Relaxed structures: F-43m CuCl(110) on Pnma Ca2Si(011)

4 cells of CuCl(110) on 1 of Ca2Si(011), with [1-10] along [100]; the film is strained by +0.7% and −4.3% in the plane and +2.7% along its normal. The learned potential PET-MAD placed the film on the substrate, for up to three pairs of terminations. DFT then relaxed up to 6 Å on each side of the interface, with the rest of the substrate held and the rest of the film rigid, and the same atoms of each slab alone.

The interface (48 Ca, 48 Cl, 48 Cu and 24 Si atoms), relaxed in r2SCAN+rVV10:
168
Lattice="7.5898 0 0 0 10.2027 0 0 0 60.48" pbc="T T F"
Ca 3.218 3.831 6.776
Ca 0.566 8.937 6.784
Ca 6.279 1.594 7.474
Ca 5.104 6.696 7.474
Si 1.706 1.427 7.725
Si 2.087 6.526 7.722
Ca 0.838 4.049 8.897
Si 5.488 4.102 8.852
Ca 2.957 9.148 8.893
Si 5.892 9.206 8.854
Ca 3.777 2.068 10.119
Ca 0.018 7.175 10.123
Ca 0.188 0.818 10.596
Ca 3.606 5.918 10.595
Ca 6.418 3.941 11.727
Ca 4.967 9.042 11.727
Si 1.874 3.711 11.849
Si 1.921 8.812 11.849
Si 5.669 1.395 13.087
Si 5.716 6.496 13.087
Ca 2.623 1.166 13.21
Ca 1.172 6.267 13.21
Ca 3.94 4.253 14.286
Ca 7.444 9.355 14.286
Ca 0.145 3.12 14.892
Ca 3.65 8.221 14.892
Ca 4.967 1.106 15.968
Ca 6.418 6.207 15.968
Si 1.921 0.877 16.091
Si 1.874 5.978 16.091
Si 5.669 3.662 17.328
Si 5.716 8.763 17.328
Ca 2.623 3.432 17.451
Ca 1.172 8.534 17.451
Ca 7.444 1.419 18.527
Ca 3.94 6.52 18.527
Ca 3.65 0.285 19.133
Ca 0.145 5.386 19.133
Ca 4.967 3.373 20.209
Ca 6.418 8.474 20.209
Si 1.921 3.143 20.332
Si 1.874 8.245 20.332
Si 5.716 0.827 21.57
Si 5.669 5.928 21.57
Ca 1.172 0.598 21.692
Ca 2.623 5.699 21.692
Ca 7.444 3.685 22.768
Ca 3.94 8.787 22.768
Ca 3.65 2.552 23.374
Ca 0.145 7.653 23.374
Ca 6.418 0.538 24.451
Ca 4.967 5.639 24.451
Si 1.874 0.309 24.573
Si 1.921 5.41 24.573
Si 5.716 3.094 25.811
Si 5.669 8.195 25.811
Ca 1.163 2.859 25.883
Ca 2.633 7.961 25.882
Ca 3.949 0.905 27.063
Ca 7.437 6.007 27.063
Ca 3.662 4.723 27.433
Ca 0.135 9.824 27.433
Si 2.075 2.578 28.693
Si 1.724 7.679 28.692
Ca 6.742 2.881 28.8
Ca 4.646 7.983 28.801
Si 5.92 0.258 29.926
Si 5.468 5.36 29.926
Ca 1.872 0.073 30.441
Ca 1.931 5.174 30.441
Ca 4.214 2.639 31.064
Ca 7.179 7.741 31.061
Cu 6.614 4.53 31.654
Cu 4.778 9.633 31.659
Cu 6.758 1 31.916
Cu 4.636 6.101 31.919
Cl 1.838 3.076 32.334
Cl 1.969 8.175 32.331
Cl 5.973 2.893 33.091
Cl 5.427 7.994 33.092
Cl 0.136 0.364 34.136
Cl 3.644 0.56 34.097
Cl 3.68 5.464 34.14
Cl 0.169 5.662 34.097
Cu 1.816 4.009 34.409
Cu 1.997 9.107 34.406
Cu 5.766 4.976 34.933
Cu 5.641 10.079 34.928
Cu 7.392 1.543 36.037
Cu 4.021 6.645 36.038
Cu 3.957 1.589 36.079
Cu 7.452 6.691 36.08
Cl 1.872 2.913 36.338
Cl 5.701 3.092 36.316
Cl 1.95 8.014 36.337
Cl 5.71 8.197 36.314
Cl 0.015 0.578 38.162
Cl 3.81 0.578 38.162
Cu 1.914 4.37 38.16
Cu 5.709 4.37 38.16
Cl 0.015 5.68 38.162
Cl 3.81 5.68 38.162
Cu 1.914 9.471 38.16
Cu 5.709 9.471 38.16
Cu 0.017 1.819 40.096
Cu 3.812 1.819 40.096
Cl 1.912 3.129 40.098
Cl 5.707 3.129 40.098
Cu 0.017 6.92 40.096
Cu 3.812 6.92 40.096
Cl 1.912 8.23 40.098
Cl 5.707 8.23 40.098
Cl 0.015 0.578 42.033
Cl 3.81 0.578 42.033
Cu 1.914 4.37 42.031
Cu 5.709 4.37 42.031
Cl 0.015 5.68 42.033
Cl 3.81 5.68 42.033
Cu 1.914 9.471 42.031
Cu 5.709 9.471 42.031
Cu 0.017 1.819 43.966
Cu 3.812 1.819 43.966
Cl 1.912 3.129 43.968
Cl 5.707 3.129 43.968
Cu 0.017 6.92 43.966
Cu 3.812 6.92 43.966
Cl 1.912 8.23 43.968
Cl 5.707 8.23 43.968
Cl 0.015 0.578 45.903
Cl 3.81 0.578 45.903
Cu 1.914 4.37 45.901
Cu 5.709 4.37 45.901
Cl 0.015 5.68 45.903
Cl 3.81 5.68 45.903
Cu 1.914 9.471 45.901
Cu 5.709 9.471 45.901
Cu 0.017 1.819 47.837
Cu 3.812 1.819 47.837
Cl 1.912 3.129 47.838
Cl 5.707 3.129 47.838
Cu 0.017 6.92 47.837
Cu 3.812 6.92 47.837
Cl 1.912 8.23 47.838
Cl 5.707 8.23 47.838
Cl 0.011 0.36 49.583
Cl 3.806 0.36 49.583
Cl 0.011 5.462 49.583
Cl 3.806 5.462 49.583
Cu 1.911 4.3 50.166
Cu 5.706 4.3 50.166
Cu 1.911 9.401 50.166
Cu 5.706 9.401 50.166
Cl 1.901 2.613 51.628
Cl 5.696 2.613 51.628
Cl 1.901 7.715 51.628
Cl 5.696 7.715 51.628
Cu 0.003 0.997 51.741
Cu 3.798 0.997 51.741
Cu 0.003 6.098 51.741
Cu 3.798 6.098 51.741
Cu 1.901 4.59 52.754
Cu 5.696 4.59 52.754
Cu 1.901 9.692 52.754
Cu 5.696 9.692 52.754
Cl 0.003 0.196 53.813
Cl 3.798 0.196 53.813
Cl 0.003 5.298 53.813
Cl 3.798 5.298 53.813

The strained slab of F-43m CuCl(110) alone (48 Cl and 48 Cu atoms), relaxed in r2SCAN+rVV10:
96
Lattice="7.5898 0 0 0 10.2027 0 0 0 35.84" pbc="T T F"
Cl 1.911 2.681 7.105
Cl 5.705 2.678 7.105
Cl 1.925 7.781 7.105
Cl 5.714 7.797 7.104
Cu 0.012 1.96 8.156
Cu 3.809 1.964 8.164
Cu 0.025 7.064 8.152
Cu 3.826 7.07 8.169
Cu 1.912 3.461 9.182
Cu 5.714 3.467 9.18
Cu 1.921 8.565 9.182
Cu 5.726 8.566 9.188
Cl 0.016 5.094 9.286
Cl 3.812 5.094 9.282
Cl 0.026 10.196 9.293
Cl 3.82 10.194 9.292
Cu 0.02 6.782 10.748
Cu 0.015 1.681 10.753
Cu 3.81 1.676 10.757
Cu 3.815 6.769 10.761
Cl 1.917 2.85 11.345
Cl 5.71 2.85 11.343
Cl 1.919 7.948 11.345
Cl 5.712 7.947 11.347
Cl 0.02 0.521 13.085
Cl 3.815 0.521 13.085
Cu 1.92 4.312 13.083
Cu 5.715 4.312 13.083
Cl 0.02 5.622 13.085
Cl 3.815 5.622 13.085
Cu 1.92 9.414 13.083
Cu 5.715 9.414 13.083
Cu 0.022 1.762 15.019
Cu 3.817 1.762 15.019
Cl 1.918 3.072 15.021
Cl 5.713 3.072 15.021
Cu 0.022 6.863 15.019
Cu 3.817 6.863 15.019
Cl 1.918 8.173 15.021
Cl 5.713 8.173 15.021
Cl 0.02 0.521 16.956
Cl 3.815 0.521 16.956
Cu 1.92 4.312 16.954
Cu 5.715 4.312 16.954
Cl 0.02 5.622 16.956
Cl 3.815 5.622 16.956
Cu 1.92 9.414 16.954
Cu 5.715 9.414 16.954
Cu 0.022 1.762 18.889
Cu 3.817 1.762 18.889
Cl 1.918 3.072 18.891
Cl 5.713 3.072 18.891
Cu 0.022 6.863 18.889
Cu 3.817 6.863 18.889
Cl 1.918 8.173 18.891
Cl 5.713 8.173 18.891
Cl 0.02 0.521 20.826
Cl 3.815 0.521 20.826
Cu 1.92 4.312 20.824
Cu 5.715 4.312 20.824
Cl 0.02 5.622 20.826
Cl 3.815 5.622 20.826
Cu 1.92 9.414 20.824
Cu 5.715 9.414 20.824
Cu 0.022 1.762 22.76
Cu 3.817 1.762 22.76
Cl 1.918 3.072 22.761
Cl 5.713 3.072 22.761
Cu 0.022 6.863 22.76
Cu 3.817 6.863 22.76
Cl 1.918 8.173 22.761
Cl 5.713 8.173 22.761
Cl 0.017 0.303 24.506
Cl 3.812 0.303 24.506
Cl 0.017 5.404 24.506
Cl 3.812 5.404 24.506
Cu 1.916 4.243 25.089
Cu 5.711 4.243 25.089
Cu 1.916 9.344 25.089
Cu 5.711 9.344 25.089
Cl 1.907 2.556 26.551
Cl 5.702 2.556 26.551
Cl 1.907 7.658 26.551
Cl 5.702 7.658 26.551
Cu 0.009 0.939 26.664
Cu 3.804 0.939 26.664
Cu 0.009 6.041 26.664
Cu 3.804 6.041 26.664
Cu 1.906 4.533 27.677
Cu 5.701 4.533 27.677
Cu 1.906 9.635 27.677
Cu 5.701 9.635 27.677
Cl 0.009 0.139 28.736
Cl 3.803 0.139 28.736
Cl 0.009 5.24 28.736
Cl 3.803 5.24 28.736
